Relaxed point defects in Ag2HgSnTeS3 (Cm)

Each is one defect in a periodic cell, named by the atoms that it adds and removes. Nearby atoms may have rearranged, and its site needn't be the most stable one. Unless it was free, the lattice is the bulk crystal's, which may come from another functional.

P in place of one S atom (Ag12Hg6PS17Sn6Te6, charge -1), relaxed in r2SCAN+rVV10:
48
Lattice="8.3618 -4.066 -6.0557 -8.5178 4.066 -6.0919 8.4398 8.1321 0.0181" pbc="T T T"
P 2.066 2.141 -11.012
S 6.248 6.198 -10.754
Hg 1.789 0.287 -9.443
Sn 1.808 3.97 -9.393
Hg 5.992 4.058 -9.252
Sn 6.081 8.123 -9.261
S 4.06 -0.029 -7.929
S 8.294 4.017 -7.914
S -0.124 4.095 -7.908
S 4.093 8.161 -7.899
Te -4.497 4.077 -7.556
Te 8.116 -0.035 -7.511
Te 12.371 4.039 -7.505
Te 3.873 4.101 -7.516
Te 8.204 8.059 -7.521
Te -0.313 8.156 -7.517
Ag 4.271 -1.687 -6.071
Ag 4.281 1.686 -6.114
Ag 0.056 2.342 -6.123
Ag 0.129 5.77 -6.078
Ag 4.293 6.482 -6.054
Ag 8.492 -2.409 -6.027
Ag 12.706 1.651 -6.037
Ag 8.531 2.349 -6.046
Ag 8.537 5.675 -6.047
Ag -4.113 6.47 -6.01
Ag 4.246 9.839 -6.029
Ag 0.059 10.547 -6.041
S 6.315 -2.16 -4.694
S 2.117 1.932 -4.717
S 10.568 1.961 -4.653
S 6.34 2.12 -4.715
S -2.102 2.161 -4.728
S -2.028 6.021 -4.713
S 6.362 5.996 -4.717
S 2.153 6.177 -4.674
S 10.565 6.19 -4.669
S 2.102 10.071 -4.662
Sn 1.912 0.005 -3.232
Hg 6.167 -0.017 -3.189
Hg 1.895 4.044 -3.179
Hg 10.338 4.042 -3.165
Sn -2.325 4.093 -3.241
Sn 6.143 4.059 -3.25
Sn 1.91 8.135 -3.234
Hg 6.104 8.155 -3.237
S 8.358 8.122 -1.856
S 4.186 4.034 -1.847

P in place of one S atom (Ag12Hg6PS17Sn6Te6, charge +1), relaxed in r2SCAN+rVV10:
48
Lattice="8.3618 -4.066 -6.0557 -8.5178 4.066 -6.0919 8.4398 8.1321 0.0181" pbc="T T T"
S 1.885 2.105 -11.016
S 6.22 6.191 -10.772
Sn 1.819 3.942 -9.461
Hg 6.261 4.023 -9.448
Hg 1.869 0.093 -9.267
Sn 5.993 8.099 -9.258
P 3.966 0.685 -7.9
S -0.028 3.995 -7.913
S 8.357 4.058 -7.873
S 4.004 7.797 -7.903
Te 4.035 3.309 -7.742
Te 8.022 -0.013 -7.51
Te -4.5 4 -7.5
Te 12.453 4.335 -7.492
Te 8.113 8.114 -7.531
Te -0.235 8.185 -7.466
Ag 4.19 -1.277 -6.301
Ag 12.718 1.872 -6.16
Ag 0.266 5.76 -6.181
Ag 4.211 9.632 -6.209
Ag 8.203 -2.445 -6.079
Ag 8.575 2.331 -6.065
Ag -4.183 6.419 -6.103
Ag -0.026 2.31 -6.016
Ag 8.591 5.766 -6.046
Ag 0.062 10.548 -5.953
Ag 4.333 6.562 -5.815
Ag 4.34 1.423 -5.464
S -2 6.018 -4.926
S -2.238 2.22 -4.753
S 6.127 -2.162 -4.678
S 10.622 1.907 -4.667
S 6.415 5.962 -4.682
S 10.622 6.22 -4.672
S 2.157 10.13 -4.675
S 2.031 1.947 -4.604
S 2.159 6.179 -4.613
S 6.496 2.134 -4.547
Sn -2.377 4.219 -3.332
Hg 6.142 8.168 -3.304
Sn 1.894 -0.023 -3.164
Hg 10.275 4.084 -3.247
Sn 1.962 8.189 -3.222
Hg 6.191 -0.077 -3.1
Hg 1.86 4.068 -3.076
Sn 6.166 4.089 -3.131
S 4.155 4.125 -1.797
S 8.327 8.054 -1.83

P in place of one S atom (Ag12Hg6PS17Sn6Te6, atomic moments summing to 0.6 μB), relaxed in r2SCAN+rVV10:
48
Lattice="8.3618 -4.066 -6.0557 -8.5178 4.066 -6.0919 8.4398 8.1321 0.0181" pbc="T T T"
S 1.993 2.129 -10.819
S 6.22 6.199 -10.77
Sn 1.853 4.043 -9.332
Hg 6.085 4.036 -9.321
Sn 6.048 8.115 -9.269
Hg 1.964 0.004 -9.209
P 4.028 -0.003 -7.857
S -0.105 4.074 -7.927
S 8.324 4.057 -7.907
S 4.057 8.113 -7.905
Te 8.134 -0.003 -7.524
Te 3.976 3.985 -7.526
Te -4.511 4.071 -7.525
Te 12.42 4.148 -7.515
Te 8.149 8.118 -7.537
Te -0.306 8.15 -7.496
Ag 8.441 -2.395 -6.074
Ag 4.287 -1.58 -6.071
Ag 4.303 1.576 -6.074
Ag 12.687 1.71 -6.081
Ag 0.098 2.368 -6.102
Ag 8.483 2.373 -6.054
Ag 0.095 5.747 -6.076
Ag 8.52 5.75 -6.062
Ag 4.289 6.43 -6.093
Ag -4.184 6.473 -6.063
Ag 4.268 9.804 -6.054
Ag 0.014 10.567 -6.058
S -2.073 2.15 -4.769
S -2.081 5.991 -4.757
S 6.314 -2.15 -4.669
S 2.139 1.94 -4.696
S 10.555 1.94 -4.678
S 6.335 2.142 -4.672
S 6.346 5.989 -4.711
S 2.147 6.2 -4.696
S 10.565 6.185 -4.669
S 2.084 10.066 -4.739
Sn -2.34 4.066 -3.26
Sn 1.927 8.155 -3.251
Hg 6.134 8.161 -3.286
Sn 1.923 0.001 -3.229
Hg 6.135 -0.006 -3.179
Hg 1.881 4.071 -3.211
Sn 6.137 4.079 -3.206
Hg 10.303 4.058 -3.181
S 8.369 8.133 -1.86
S 4.153 4.086 -1.838

One interstitial H atom (Ag12HHg6S18Sn6Te6, charge +1), loosely relaxed in r2SCAN+rVV10:
49
Lattice="8.3618 -4.066 -6.0557 -8.5178 4.066 -6.0919 8.4398 8.1321 0.0181" pbc="T T T"
S 2.037 2.141 -10.867
S 6.213 6.199 -10.79
Hg 1.562 -0.015 -9.561
Sn 1.838 4.051 -9.354
Hg 6.078 4.097 -9.308
Sn 5.993 8.117 -9.296
S 4.052 -0.083 -8.081
S 8.329 4.048 -7.962
S -0.126 4.142 -7.969
H 4.057 1.299 -7.913
S 4.045 8.033 -7.889
Te 3.95 3.848 -7.571
Te 8.133 8.066 -7.56
Te 8.079 -0.004 -7.476
Te -4.535 4.087 -7.543
Te 12.378 4.222 -7.516
Te -0.25 8.153 -7.494
Ag -0.031 2.371 -6.255
Ag 12.726 1.786 -6.177
Ag 4.31 6.246 -6.153
Ag 4.313 9.808 -6.157
Ag 8.465 -2.426 -6.083
Ag 8.635 2.409 -6.105
Ag 8.536 5.677 -6.069
Ag 0.151 5.769 -6.065
Ag -4.126 6.478 -6.105
Ag 4.275 -1.503 -5.995
Ag 0.023 10.534 -6.017
Ag 4.201 2.048 -5.315
S -2.097 2.075 -4.769
S -2.065 6.009 -4.782
S 2.151 10.03 -4.786
S 6.327 -2.147 -4.694
S 1.89 1.934 -4.67
S 10.629 1.937 -4.692
S 6.362 5.974 -4.735
S 2.191 6.149 -4.693
S 10.559 6.207 -4.693
S 6.503 2.137 -4.649
Sn -2.196 4.043 -3.377
Sn 1.95 8.121 -3.276
Sn 1.864 -0.031 -3.202
Hg 6.107 -0.043 -3.188
Sn 6.2 4.088 -3.192
Hg 10.329 4.064 -3.21
Hg 6.091 8.051 -3.238
Hg 1.873 4.103 -3.131
S 4.179 4.078 -1.868
S 8.324 8.087 -1.83

One interstitial H atom (Ag12HHg6S18Sn6Te6, charge -1), loosely relaxed in r2SCAN+rVV10:
49
Lattice="8.3618 -4.066 -6.0557 -8.5178 4.066 -6.0919 8.4398 8.1321 0.0181" pbc="T T T"
S 6.219 6.197 -10.802
S 1.995 2.024 -10.614
Hg 5.946 3.957 -9.428
Sn 1.828 4.037 -9.251
Sn 6.066 8.11 -9.309
Hg 1.908 -0.088 -9.061
S 8.229 3.998 -7.984
S 4.132 -0.083 -7.907
S -0.171 4.073 -7.903
S 4.104 8.167 -7.919
Te -4.574 4.102 -7.566
Te 12.339 3.949 -7.543
Te 3.953 4.104 -7.504
Te 8.09 8.084 -7.472
Te -0.256 8.154 -7.523
Te 8.925 -0.07 -7.25
H 10.445 -0.128 -6.466
Ag 4.349 1.668 -6.169
Ag 4.294 -1.794 -6.122
Ag -0.042 2.378 -6.056
Ag 8.547 5.635 -6.111
Ag -4.378 6.546 -6.13
Ag 4.33 6.504 -6.056
Ag 4.194 9.864 -6.06
Ag 0.028 10.585 -6.084
Ag 8.447 -2.569 -5.991
Ag 12.668 1.547 -6.049
Ag 8.513 2.433 -6.041
Ag -0.127 5.758 -6.026
S 2.115 1.854 -4.866
S 2.068 6.256 -4.862
S -2.196 2.173 -4.758
S -2.31 5.959 -4.812
S 6.319 -2.135 -4.693
S 6.371 2.087 -4.736
S 6.391 5.993 -4.743
S 10.559 6.175 -4.72
S 2.049 10.064 -4.685
S 10.587 1.949 -4.589
Hg 2.022 4.057 -3.533
Sn 1.875 -0.004 -3.291
Sn 6.251 4.056 -3.284
Sn 1.871 8.101 -3.259
Hg 6.023 8.22 -3.344
Hg 6.1 -0.004 -3.186
Hg 10.383 4.094 -3.16
Sn -2.052 4.093 -3.062
S 4.255 4.073 -1.995
S 8.315 8.124 -1.925

One interstitial P atom (Ag12Hg6PS18Sn6Te6, charge -3), loosely relaxed in r2SCAN+rVV10:
49
Lattice="8.3618 -4.066 -6.0557 -8.5178 4.066 -6.0919 8.4398 8.1321 0.0181" pbc="T T T"
S 1.9 1.125 -11.687
S 6.242 6.25 -10.594
Sn 1.922 3.812 -9.145
Hg 5.977 4.059 -9.134
Sn 5.995 8.201 -9.15
Hg 1.757 0.985 -9.036
S 4.024 -0.064 -7.949
S 8.404 3.953 -7.885
S 3.914 8.355 -7.949
Te -4.189 4.07 -7.771
S -0.093 4.265 -7.724
Te 12.532 3.885 -7.626
Te 8.112 8.052 -7.415
Te 8.296 -0.199 -7.28
Te 3.995 4.306 -7.296
Ag -2.897 6.39 -6.993
Ag 7.87 -2.918 -6.488
Ag 4.38 -1.803 -6.194
Ag 4.348 1.719 -6.242
Ag 0.01 2.36 -6.103
Ag -0.023 6.21 -6.135
Ag 8.829 2.361 -6.008
Ag 8.712 5.59 -6.017
Ag 4.273 6.835 -6.021
Ag 4.128 9.923 -5.981
Ag 0.071 10.519 -5.924
P 10.438 -0.896 -5.707
Ag 12.567 1.908 -5.628
S 6.433 6.008 -4.963
S 6.487 2.189 -4.945
S 2.151 2.014 -4.791
S -2.17 2.25 -4.754
S 6.385 -2.18 -4.684
S 10.721 6.157 -4.685
S 2.066 6.269 -4.731
S -2.173 6.103 -4.576
S 2.094 10.216 -4.508
S 10.505 2.068 -4.211
Sn 5.442 4.094 -3.638
Hg 6.131 8.116 -3.575
Sn 2.09 0.053 -3.351
Hg 6.496 0.171 -3.419
Hg 2.053 4.154 -3.165
Sn 1.976 8.206 -3.241
Sn -2.215 4.116 -3.102
Hg 9.884 4.191 -3.054
S 8.464 7.699 -2.204
Te 7.615 4.355 -1.549
S 3.6 3.871 -0.862

One interstitial P atom (Ag12Hg6PS18Sn6Te6, charge -1), loosely relaxed in r2SCAN+rVV10:
49
Lattice="8.3618 -4.066 -6.0557 -8.5178 4.066 -6.0919 8.4398 8.1321 0.0181" pbc="T T T"
P 2.088 2.832 -11.458
S 1.197 0.999 -11.177
S 6.268 6.289 -10.676
Sn 1.767 4.333 -9.453
Hg 5.98 4.085 -9.298
Sn 6.132 8.215 -9.19
Hg 2.128 -0.113 -9.077
S -0.179 4.158 -8.012
S 4.289 0.108 -7.927
S 8.269 3.957 -7.887
S 4.178 8.222 -7.769
Te 12.471 4.08 -7.66
Te 3.815 4.076 -7.607
Te -0.178 0.074 -7.484
Te -4.633 4.197 -7.495
Te -0.186 8.205 -7.533
Te 8.772 -0.275 -6.987
Ag 7.398 -2.758 -6.524
Ag 4.244 -1.668 -6.21
Ag 8.597 5.737 -6.166
Ag 4.302 1.753 -6.053
Ag 0.043 2.531 -6.11
Ag 0.067 5.775 -6.127
Ag 4.161 6.393 -6.072
Ag -3.938 6.602 -6.108
Ag -0.024 10.616 -6.069
Ag 12.754 1.799 -6.017
Ag 8.594 2.34 -6.014
Ag 4.156 9.978 -5.96
S 6.363 6.003 -4.923
S 2.113 2.043 -4.761
S -2.135 2.375 -4.826
S 10.584 6.324 -4.754
S 6.38 2.183 -4.747
S -2.021 6.097 -4.714
S 2.075 6.077 -4.662
S 1.996 9.927 -4.661
S 6.112 -2.027 -4.555
S 10.677 2.326 -4.619
Hg 5.95 8.276 -3.692
Sn 1.85 0.116 -3.301
Sn 6.325 4.177 -3.334
Sn 1.878 8.023 -3.209
Hg 6.018 0.213 -3.088
Hg 2.103 4.041 -3.098
Sn -1.869 4.181 -3.065
Hg 10.517 4.392 -3.062
S 8.184 7.876 -2.201
S 4.418 4.216 -1.897

One interstitial P atom (Ag12Hg6PS18Sn6Te6, charge -2, atomic moments summing to 0.6 μB), loosely relaxed in r2SCAN+rVV10:
49
Lattice="8.3618 -4.066 -6.0557 -8.5178 4.066 -6.0919 8.4398 8.1321 0.0181" pbc="T T T"
S 6.374 6.305 -10.883
S 2.18 2.224 -10.831
Sn 2.047 4.181 -9.365
Hg 6.428 4.258 -9.44
Sn 5.393 8.157 -9.423
Sn 5.98 0.101 -9.163
Hg 1.308 0.417 -9.184
S -0.051 3.739 -8.269
S 3.895 0.08 -7.966
S 8.531 4.144 -7.905
Te -4.272 3.98 -7.654
Te 4.292 3.975 -7.709
Te 7.644 8.18 -7.485
Te 8.081 0.046 -7.328
Te 12.549 4.202 -7.327
Te -0.418 7.956 -7.296
Ag 5.226 6.32 -6.72
S 3.307 7.944 -6.73
Ag -0.437 5.177 -6.331
Ag -4.057 6.406 -6.202
Ag 12.826 1.689 -6.093
Ag 0.116 2.313 -6.088
Ag 8.615 5.906 -6.11
Ag 0.241 10.486 -6.071
Ag 8.644 -2.456 -6.035
Ag 4.371 -1.412 -6.023
Ag 4.234 1.627 -6.035
Ag 8.608 2.49 -6.001
Ag 4.297 10.063 -5.741
P 1.794 7.235 -5.472
S 2.064 5.19 -5.353
S 6.434 -2.217 -4.836
S 6.336 2.256 -4.798
S -2.074 5.998 -4.691
S 2.13 1.913 -4.626
S 10.677 2.127 -4.644
S -2.003 2.25 -4.572
S 6.469 6.114 -4.594
S 10.639 6.133 -4.621
S 2.133 10.554 -4.465
Hg 6.166 -0.02 -3.586
Sn 2.038 -0.031 -3.217
Sn 6.152 4.123 -3.201
Sn 2.198 8.425 -3.216
Hg 6.191 8.204 -3.13
Hg 10.269 4.141 -2.972
Hg 1.768 4.165 -3.041
S 4.092 4.099 -1.872
S 0.083 -0.044 -1.839

One interstitial Cu atom (Ag12CuHg6S18Sn6Te6, charge +1), loosely relaxed in r2SCAN+rVV10:
49
Lattice="8.3618 -4.066 -6.0557 -8.5178 4.066 -6.0919 8.4398 8.1321 0.0181" pbc="T T T"
S 6.273 6.348 -10.887
S 2.049 2.165 -10.767
Hg 1.756 0.024 -9.335
Sn 1.743 4.083 -9.291
Hg 5.685 4.582 -9.288
Sn 6.068 8.244 -9.311
Cu 7.416 2.478 -8.798
S 8.338 4.282 -7.982
S 4.078 8.107 -7.963
S 4.037 -0.059 -7.948
S -0.184 4.037 -7.859
Te 8.127 0.059 -7.572
Te 3.821 3.928 -7.475
Te 12.37 4.061 -7.451
Te 8.146 8.036 -7.51
Te -0.323 8.097 -7.465
Te -4.514 4.165 -7.438
Ag 4.314 6.387 -6.173
Ag 4.326 9.827 -6.172
Ag 0.13 2.28 -6.103
Ag 8.495 2.548 -6.118
Ag 0.156 10.512 -6.121
Ag 8.526 -2.345 -6.044
Ag 4.316 -1.661 -6.044
Ag 4.375 1.494 -6.019
Ag 12.659 1.627 -6.049
Ag 0.108 5.706 -6.004
Ag -4.058 6.572 -5.878
Ag 8.533 5.735 -5.83
S -2.065 1.946 -4.785
S 2.196 10.099 -4.752
S 6.381 -2.02 -4.68
S 2.176 1.911 -4.712
S 10.51 1.936 -4.691
S 6.39 2.128 -4.69
S 6.3 5.951 -4.686
S 2.188 6.211 -4.706
S -2.026 5.867 -4.566
S 10.632 6.212 -4.603
Sn -2.373 3.809 -3.276
Hg 1.936 4.046 -3.253
Sn 2.018 8.181 -3.275
Sn 1.95 0.026 -3.169
Sn 6.129 4.035 -3.191
Hg 10.276 4.059 -3.161
Hg 6.102 8.041 -3.164
Hg 6.072 0.056 -3.129
S -0.057 0.05 -1.832
S 4.152 3.997 -1.814

One interstitial Cu atom (Ag12CuHg6S18Sn6Te6, charge -1), loosely relaxed in r2SCAN+rVV10:
49
Lattice="8.3618 -4.066 -6.0557 -8.5178 4.066 -6.0919 8.4398 8.1321 0.0181" pbc="T T T"
S 6.161 6.55 -10.909
S 1.8 2.193 -10.76
Hg 1.965 -0.021 -9.291
Sn 6.051 8.374 -9.319
Sn 1.794 4.081 -9.215
Hg 6.306 4.763 -9.063
Cu 4.984 1.901 -8.954
Hg -2.302 4.156 -8.995
S 4.288 -0.12 -8.293
S 4.067 8.044 -7.995
Te 7.968 -0.036 -7.891
S 8.423 4.137 -7.707
S -0.067 4.05 -7.648
Te 8.208 8.023 -7.644
Te -0.252 8.066 -7.568
Te 3.992 4.048 -7.514
Te 12.359 4.073 -7.364
Te -4.436 4.104 -7.27
Ag 4.332 1.464 -6.262
Ag 8.31 -2.197 -6.197
Ag 4.336 -1.508 -6.18
Ag 8.349 2.126 -6.166
Ag 4.269 9.681 -6.084
Ag 12.578 1.609 -5.999
Ag 0.185 2.12 -6.012
Ag 4.239 6.529 -5.97
Ag 0.044 10.397 -6.018
Ag -0.154 5.812 -5.802
Ag 8.568 5.841 -5.823
Ag -4.326 6.596 -5.797
S -2.01 1.379 -4.861
S 2.29 1.887 -4.672
S 10.416 1.883 -4.684
S 6.28 1.984 -4.674
S 6.307 5.852 -4.695
S 2.086 6.209 -4.653
S 2.121 9.988 -4.726
S 6.306 -1.857 -4.634
S 10.7 6.279 -4.637
S -2.177 6.813 -4.586
Sn -2.111 3.855 -4.198
Hg 10.334 4.103 -3.286
Sn 6.148 3.942 -3.241
Sn 1.955 8.132 -3.173
Sn 2.046 0.029 -3.108
Hg 1.987 4.019 -3.127
Hg 6.152 7.906 -2.967
S 4.199 4.009 -1.829
S 8.49 8.072 -1.742

One interstitial Cu atom (Ag12CuHg6S18Sn6Te6, atomic moments summing to 0.7 μB), loosely relaxed in r2SCAN+rVV10:
49
Lattice="8.3618 -4.066 -6.0557 -8.5178 4.066 -6.0919 8.4398 8.1321 0.0181" pbc="T T T"
S 6.252 6.358 -10.863
S 1.996 2.122 -10.732
Hg 1.753 -0.07 -9.341
Sn 1.77 4.078 -9.286
Hg 6.093 4.381 -9.317
Sn 6.062 8.225 -9.291
Cu 4.86 2.126 -8.754
S 4.155 0.026 -8.09
S 4.046 8.033 -7.997
S 8.313 4.072 -7.919
S -0.17 4.102 -7.845
Te 8.267 0.023 -7.458
Te 3.859 4.135 -7.458
Te 12.397 4.146 -7.451
Te -0.274 8.145 -7.482
Te 8.156 8.073 -7.499
Te -4.538 4.067 -7.444
Ag 4.273 9.708 -6.17
Ag 8.476 -2.381 -6.084
Ag 4.31 -1.516 -6.077
Ag 4.328 1.634 -6.086
Ag 12.663 1.71 -6.067
Ag 0.159 2.335 -6.119
Ag 0.115 10.562 -6.062
Ag 8.441 2.452 -6.024
Ag 8.549 5.686 -6.015
Ag 0.113 5.803 -6.01
Ag -4.162 6.441 -5.94
Ag 4.321 6.62 -5.945
S -2.053 1.843 -4.886
S 6.349 -2.044 -4.69
S 2.175 1.928 -4.713
S 10.522 1.913 -4.7
S 6.366 5.9 -4.692
S 2.167 6.18 -4.65
S 10.605 6.231 -4.693
S 2.16 10.014 -4.735
S 6.334 2.083 -4.65
S -2.107 5.974 -4.586
Sn -2.082 3.776 -3.353
Hg 10.267 4.077 -3.26
Sn 1.937 0.007 -3.208
Hg 1.985 4.002 -3.178
Sn 6.156 4.012 -3.172
Hg 6.097 8.017 -3.199
Sn 1.957 8.129 -3.2
Hg 6.08 -0.008 -3.105
S 4.201 4.017 -1.774
S 8.374 8.13 -1.845

One interstitial Na atom (Ag12Hg6NaS18Sn6Te6, charge +1), loosely relaxed in r2SCAN+rVV10:
49
Lattice="8.3618 -4.066 -6.0557 -8.5178 4.066 -6.0919 8.4398 8.1321 0.0181" pbc="T T T"
S 6.295 6.275 -10.787
S 2.152 2.144 -10.688
Sn 1.839 4.095 -9.263
Hg 5.975 4.197 -9.272
Sn 6.113 8.201 -9.313
Hg 1.947 -0.018 -9.19
S 4.217 -0.174 -7.856
S 8.261 4.004 -7.949
S -0.166 4.073 -7.926
S 4.13 8.295 -7.942
Te 8.225 0.155 -7.589
Na 6.206 -2.175 -7.518
Te -0.251 0.128 -7.533
Te -4.552 4.04 -7.495
Te 3.917 4.058 -7.47
Te 12.274 4.06 -7.496
Te -0.329 8.201 -7.505
Ag 8.45 5.807 -6.271
Ag -4.205 6.509 -6.206
Ag 4.231 6.537 -6.185
Ag 4.288 1.609 -6.135
Ag 0.099 5.777 -6.123
Ag 0.101 10.612 -6.081
Ag 8.695 -2.276 -6.004
Ag 12.757 1.66 -6.011
Ag 0.024 2.501 -5.962
Ag 8.555 2.454 -5.948
Ag 4.409 9.797 -5.926
Ag 4.027 -1.843 -5.617
S 6.309 5.883 -4.859
S -2.113 6.172 -4.818
S 2.134 6.271 -4.759
S 6.37 -2.046 -4.725
S 2.152 1.936 -4.741
S 6.329 2.111 -4.739
S 2.141 10.121 -4.725
S 10.616 1.974 -4.632
S 10.271 6.232 -4.595
S -2.056 2.166 -4.529
Sn 6.141 4.028 -3.253
Hg 1.942 4.088 -3.339
Sn -2.282 4.296 -3.328
Hg 5.925 7.761 -3.321
Sn 1.853 8.183 -3.286
Sn 1.86 0.087 -3.187
Hg 6.073 0.101 -3.154
Hg 10.351 4.041 -3.097
S 4.153 4.166 -1.906
S -0.144 0.081 -1.833

One interstitial Na atom (Ag12Hg6NaS18Sn6Te6, charge -1), loosely relaxed in r2SCAN+rVV10:
49
Lattice="8.3618 -4.066 -6.0557 -8.5178 4.066 -6.0919 8.4398 8.1321 0.0181" pbc="T T T"
S 2.023 2.072 -10.86
S 6.39 6.313 -10.766
Sn 1.972 3.993 -9.362
Hg 6.164 4.2 -9.288
Sn 6.041 8.182 -9.22
Sn 5.915 -0.036 -9.117
Hg 1.76 0.134 -9.132
Hg 1.702 7.907 -9.071
S -0.021 3.951 -8.02
S 8.425 3.967 -8
S 4.065 8.078 -7.85
S 3.976 0.014 -7.683
Te -4.342 4.029 -7.555
Te 12.538 3.97 -7.596
Te 4.042 4.06 -7.547
Te 8.079 0.105 -7.412
Te -0.402 8.07 -7.346
Te 8.108 8.188 -7.346
Ag 8.335 5.661 -6.162
Ag 0.163 10.585 -6.245
Ag -0.221 5.55 -6.109
Ag -4.032 6.524 -6.082
Ag 8.29 -2.523 -6.046
Ag 4.144 -1.888 -6.005
Ag 12.861 1.608 -5.953
Ag 4.365 6.403 -5.971
Ag 4.207 9.805 -6.024
Ag 4.115 1.788 -5.868
Ag -0.109 2.53 -5.899
Ag 8.559 2.528 -5.911
S 2.026 6.657 -5.005
S 10.413 5.576 -4.776
S 6.265 -2.105 -4.651
S 10.649 1.863 -4.688
S 6.325 2.233 -4.699
S -2.23 2.136 -4.571
S 1.993 2.295 -4.579
S 6.363 6.022 -4.602
S 2.107 10.325 -4.65
S -2.159 5.959 -4.549
Sn 2.349 -0.242 -3.793
Hg 1.34 4.577 -3.716
Sn 2.057 8.336 -3.266
Hg 6.248 0.13 -3.203
Sn 6.087 4.102 -3.147
Hg 6.534 8.156 -2.982
S 0.386 0.029 -2.015
Na 2.107 2.281 -1.827
S 4.076 4.156 -1.839

One interstitial Na atom (Ag12Hg6NaS18Sn6Te6, atomic moments summing to 0.7 μB), relaxed in r2SCAN+rVV10:
49
Lattice="8.3618 -4.066 -6.0557 -8.5178 4.066 -6.0919 8.4398 8.1321 0.0181" pbc="T T T"
S 2.12 2.151 -10.852
S 6.336 6.246 -10.721
Hg 1.711 0.076 -9.263
Sn 1.906 4.045 -9.323
Sn 5.926 -0.034 -9.211
Hg 6.057 4.129 -9.244
Sn 6.032 8.157 -9.226
S -0.097 3.928 -7.992
S 8.363 4.015 -7.977
S 4.06 8.095 -7.852
S 3.958 0.062 -7.845
Te -4.414 4.033 -7.525
Te 3.957 4.047 -7.476
Te 12.426 4.003 -7.515
Te -0.317 0.108 -7.427
Te 7.999 0.053 -7.411
Te -0.318 8.115 -7.431
Ag -0.078 5.614 -6.158
Ag 8.468 5.74 -6.196
Ag 4.21 -1.738 -6.136
Ag -3.911 6.627 -6.133
Ag 0.08 10.573 -6.133
Ag 12.838 1.607 -5.984
Ag 8.579 2.476 -6.008
Ag 4.432 6.419 -6.005
Ag 4.285 9.786 -6.018
Ag 4.241 1.685 -5.931
Ag 0.116 2.515 -5.864
Ag 8.374 -2.387 -5.817
S 2.115 6.532 -4.95
S 6.207 -2.118 -4.651
S 10.626 1.904 -4.698
S 6.376 2.211 -4.704
S 10.522 5.91 -4.741
S 2.128 10.242 -4.7
S -2.124 2.127 -4.642
S -2.089 5.969 -4.617
S 6.443 6.025 -4.638
S 2.144 1.8 -4.526
Hg 1.241 4.42 -3.757
Sn 2.028 -0.298 -3.307
Sn 1.993 8.27 -3.278
Hg 6.164 0.102 -3.249
Sn 6.132 4.1 -3.174
Hg 10.302 3.913 -3.085
Hg 6.256 8.13 -3.108
S 4.098 4.184 -1.902
S 0.103 0.112 -1.834
Na 2.122 2.378 -1.695

One interstitial Al atom (Ag12AlHg6S18Sn6Te6, charge +3), loosely relaxed in r2SCAN+rVV10:
49
Lattice="8.3618 -4.066 -6.0557 -8.5178 4.066 -6.0919 8.4398 8.1321 0.0181" pbc="T T T"
S 6.327 6.393 -10.893
S 2.123 2.254 -10.829
Hg 1.796 0.191 -9.369
Sn 1.696 4.125 -9.317
Hg 5.461 4.807 -9.266
Sn 6.12 8.326 -9.348
S 8.215 4.177 -8.153
S 4.129 8.201 -7.986
S 4.037 -0.034 -7.936
S -0.254 3.897 -7.946
Te 8.159 0.132 -7.592
Te 8.201 7.982 -7.573
Te 3.753 3.874 -7.458
Te -4.506 4.219 -7.495
Te -0.299 8.231 -7.484
Te 12.353 4.081 -7.437
Ag 4.538 6.299 -6.48
Ag -0.159 5.738 -6.339
Ag 4.385 9.914 -6.201
Ag 0.202 10.673 -6.185
Ag 0.124 2.216 -6.138
Ag 8.546 2.759 -6.062
Ag 8.6 -2.458 -5.966
Ag 4.298 -1.661 -6.049
Ag 4.439 1.454 -5.978
Ag -4.042 6.628 -6.017
Ag 12.689 1.713 -5.934
Ag 8.468 5.821 -5.786
S 6.411 -1.985 -4.77
S 2.18 1.834 -4.787
S -2.038 1.965 -4.781
S 2.237 10.244 -4.833
S 10.507 1.987 -4.695
S 6.441 2.171 -4.725
S 6.222 6.003 -4.718
S 10.617 6.165 -4.643
S -2.058 5.895 -4.497
S 1.691 6.249 -4.455
Sn 2.05 8.429 -3.29
Sn 1.93 -0.039 -3.207
Hg 6.024 0.07 -3.225
Sn -2.392 3.766 -3.244
Sn 6.177 4.069 -3.238
Al -0.209 6.269 -3.229
Hg 6.051 8.051 -3.178
Hg 2.119 3.622 -3.051
Hg 10.324 4.047 -3.128
S -0.09 0.176 -1.898
S 4.231 4.183 -1.806

One interstitial Al atom (Ag12AlHg6S18Sn6Te6, charge +1), loosely relaxed in r2SCAN+rVV10:
49
Lattice="8.3618 -4.066 -6.0557 -8.5178 4.066 -6.0919 8.4398 8.1321 0.0181" pbc="T T T"
S 6.265 6.416 -10.826
S 2.157 2.104 -10.481
Sn 1.777 4.263 -9.389
Sn 6.043 8.289 -9.282
Al 4.043 1.869 -9.19
Hg 6.247 4.586 -9.14
Hg 1.78 -0.573 -8.955
S 4.182 -0.096 -8.16
S -0.147 4.012 -8.01
S 4.038 7.938 -7.976
S 8.344 3.934 -7.877
Te 3.899 4.069 -7.561
Te 8.024 0.074 -7.533
Te -4.587 3.911 -7.472
Te 12.367 4.286 -7.482
Te -0.287 7.926 -7.464
Te 8.064 8.066 -7.428
Ag 7.74 -2.436 -6.624
Ag -4.337 6.351 -6.335
Ag 3.996 1.438 -6.176
Ag 0.254 2.285 -6.153
Ag 0.53 5.589 -6.159
Ag 8.554 5.61 -6.061
Ag 4.258 9.582 -6.109
Ag 0.061 10.34 -6.082
Ag 12.695 1.978 -6.023
Ag 4.35 -1.48 -5.932
Ag 4.42 6.613 -5.886
Ag 8.31 2.344 -5.85
S -2.115 2.051 -4.906
S 2.101 9.923 -4.753
S 10.523 2.091 -4.742
S 6.081 2.164 -4.741
S 10.571 6.256 -4.716
S 6.408 -1.96 -4.607
S 2.151 2.02 -4.551
S 2.319 6.043 -4.558
S 6.466 5.987 -4.649
S -2.595 6.37 -4.46
Sn -1.055 4.258 -4.282
Hg 6.005 8.286 -3.302
Sn 1.86 0.019 -3.216
Sn 6.17 4.072 -3.223
Hg 10.255 4.256 -3.158
Sn 1.956 8.022 -3.234
Hg 6.012 0.208 -3.098
Hg 2.057 3.959 -2.715
S 8.292 7.834 -1.923
S 4.305 4.258 -1.701
